Relaxed structures from a DFT study of the aqueous cleavage of the Si-O bond of SiF3-OSi(CH3)3 (a cluster model of a silylated oxide or low-k film) by HF with H3O⁺; 3 further explicit waters, its parts already together

They can include metastable forms and fragments. Learned potentials proposed many of the starting structures.

The products' complex (3 C, 4 F, 19 H, 5 O and 2 Si atoms, charge +1, singlet), relaxed in B3LYP-D4 in a continuum of water:
33
pbc="F F F"
C -1.288 -1.782 -0.572
Si -0.643 -1.438 1.133
C -1.944 -1.658 2.436
C 0.966 -2.273 1.509
O -0.234 0.255 1.193
Si 1.803 0.186 -2.706
F 1.072 -0.897 -3.758
F 2.523 1.296 -1.63
F 2.799 0.703 -3.884
F 2.333 -1.038 -1.773
O -0.184 3.025 -1.117
O -1.883 2.231 0.676
O 0.337 0.945 -2.405
O 2.016 1.239 1.006
H -1.65 -2.822 -0.632
H -0.504 -1.648 -1.332
H -2.129 -1.114 -0.816
H -2.821 -1.025 2.225
H -1.557 -1.397 3.434
H -2.281 -2.708 2.46
H 0.824 -3.367 1.518
H 1.723 -2.034 0.746
H 1.351 -1.97 2.496
H 2.683 0.7 1.46
H 0.761 0.658 1.109
H -0.868 2.776 -0.405
H 0.617 3.342 -0.661
H -2.063 2.84 1.413
H -0.916 0.977 1.036
H 0.063 2.154 -1.651
H -0.435 0.595 -2.877
H -2.752 1.99 0.31
H 2.281 1.258 0.058

An intermediate (3 C, 4 F, 19 H, 5 O and 2 Si atoms, charge +1, singlet), relaxed in B3LYP-D4 in a continuum of water:
33
pbc="F F F"
C -0.067 2.422 -0.407
Si -0.999 1.096 0.503
C -0.633 1.121 2.32
C -2.812 1.127 0.108
O -0.341 -0.378 -0.16
Si -0.499 -2.142 0.339
F -1.768 -1.674 1.301
F 0.656 -1.932 1.54
F -0.73 -3.753 0.688
F 0.615 -2.484 -0.847
O 3.318 0.279 -0.962
O 2.816 -0.326 1.372
O -1.817 -2.29 -1.079
O 1.127 0.02 -2.334
H -0.379 3.41 -0.03
H 1.019 2.326 -0.253
H -0.271 2.393 -1.489
H -0.995 2.074 2.742
H 0.45 1.058 2.507
H -1.131 0.298 2.851
H -3.243 2.094 0.419
H -2.975 1.014 -0.976
H -3.353 0.324 0.629
H 4.003 -0.326 -1.301
H 3.081 0.003 0.06
H 2.492 0.171 -1.543
H 1.119 -0.72 -2.965
H 2.631 0.476 1.888
H 2.01 -0.886 1.446
H -2.743 -2.369 -0.791
H -1.662 -2.987 -1.741
H 0.202 -0.252 -0.994
H 0.882 0.811 -2.842

The reactants' complex (3 C, 4 F, 19 H, 5 O and 2 Si atoms, charge +1, singlet), relaxed in B3LYP-D4 in a continuum of water:
33
pbc="F F F"
C -0.522 0.281 -2.806
Si -1.265 -0.29 -1.201
C -2.78 -1.333 -1.451
C -1.54 1.1 -0.006
O -0.109 -1.32 -0.463
Si 1.031 -2.349 -0.848
F 1.839 -2.838 0.423
F 0.419 -3.672 -1.489
F 2.058 -1.808 -1.926
F 2.752 -0.098 0.348
O -0.576 -1.365 2.426
O 2.099 2.113 -0.248
O 1.484 0.095 2.606
O 0.864 2.592 2.174
H -1.226 0.953 -3.325
H -0.31 -0.568 -3.476
H 0.416 0.834 -2.637
H -3.58 -0.739 -1.924
H -3.16 -1.713 -0.488
H -2.563 -2.195 -2.102
H -2.322 1.773 -0.394
H -0.62 1.687 0.13
H -1.866 0.727 0.978
H 2.47 0.867 0.03
H -0.619 -1.532 1.466
H -0.459 -2.237 2.838
H 0.638 -0.512 2.568
H 1.465 2.122 -0.984
H 1.6 2.42 0.549
H 2.021 -0.091 1.781
H 1.192 1.064 2.522
H -0.087 2.788 2.15
H 1.254 3.244 2.78

An intermediate (3 C, 4 F, 19 H, 5 O and 2 Si atoms, charge +1, singlet), relaxed in B3LYP-D4 in a continuum of water:
33
pbc="F F F"
C -0.454 -0.91 -2.343
Si -0.95 -1.36 -0.608
C 0.378 -2.378 0.209
C -2.593 -2.226 -0.516
O -1.026 0.081 0.319
Si -1.73 1.555 0.013
F -1.081 2.517 -1.146
F -2.965 2.082 0.933
F -2.812 0.942 -1.106
F -0.66 2.304 1.142
O 2.671 0.172 1.89
O 0.2 -0.089 2.558
O 1.725 2.209 -1.829
O 1.893 2.384 0.681
H -1.221 -0.303 -2.847
H 0.493 -0.346 -2.343
H -0.301 -1.829 -2.933
H 0.111 -2.646 1.244
H 0.52 -3.314 -0.355
H 1.341 -1.842 0.227
H -2.889 -2.389 0.533
H -2.523 -3.213 -1.005
H -3.386 -1.65 -1.016
H 2.278 1.546 1.082
H 0.927 2.403 0.935
H 3.003 -0.558 1.339
H 3.32 0.289 2.606
H 1.201 -0.047 2.352
H 0.007 -0.964 2.944
H 0.768 2.348 -1.954
H 2.158 2.936 -2.306
H -0.308 -0.014 1.659
H 1.905 2.309 -0.361

An intermediate (3 C, 4 F, 19 H, 5 O and 2 Si atoms, charge +1, singlet), relaxed in B3LYP-D4 in a continuum of water:
33
pbc="F F F"
C 1.271 0.422 -2.269
Si -0.326 1.096 -1.608
C -1.809 0.175 -2.228
C -0.459 2.934 -1.81
O -0.233 0.774 0.117
Si -1.546 0.558 1.376
F -2.699 0.415 2.552
F -2.34 1.769 0.659
F -0.378 0.752 2.486
F -1.828 -0.936 0.813
O 0.057 -2.727 -0.355
O 2.215 0.448 0.977
O 0.415 -1.86 3.729
O 1.678 -2.083 1.508
H 1.279 0.519 -3.367
H 1.389 -0.643 -2.017
H 2.138 0.976 -1.875
H -1.905 0.354 -3.312
H -1.703 -0.909 -2.069
H -2.741 0.514 -1.749
H 0.382 3.443 -1.311
H -0.425 3.19 -2.882
H -1.401 3.32 -1.393
H 1.027 -2.375 0.761
H -0.201 -3.662 -0.341
H -0.755 -2.229 -0.152
H 1.964 -1.143 1.298
H 2.458 0.974 1.758
H 2.897 0.629 0.308
H -0.392 -2.399 3.774
H 0.107 -0.939 3.766
H 0.711 0.676 0.468
H 1.151 -2.034 2.39
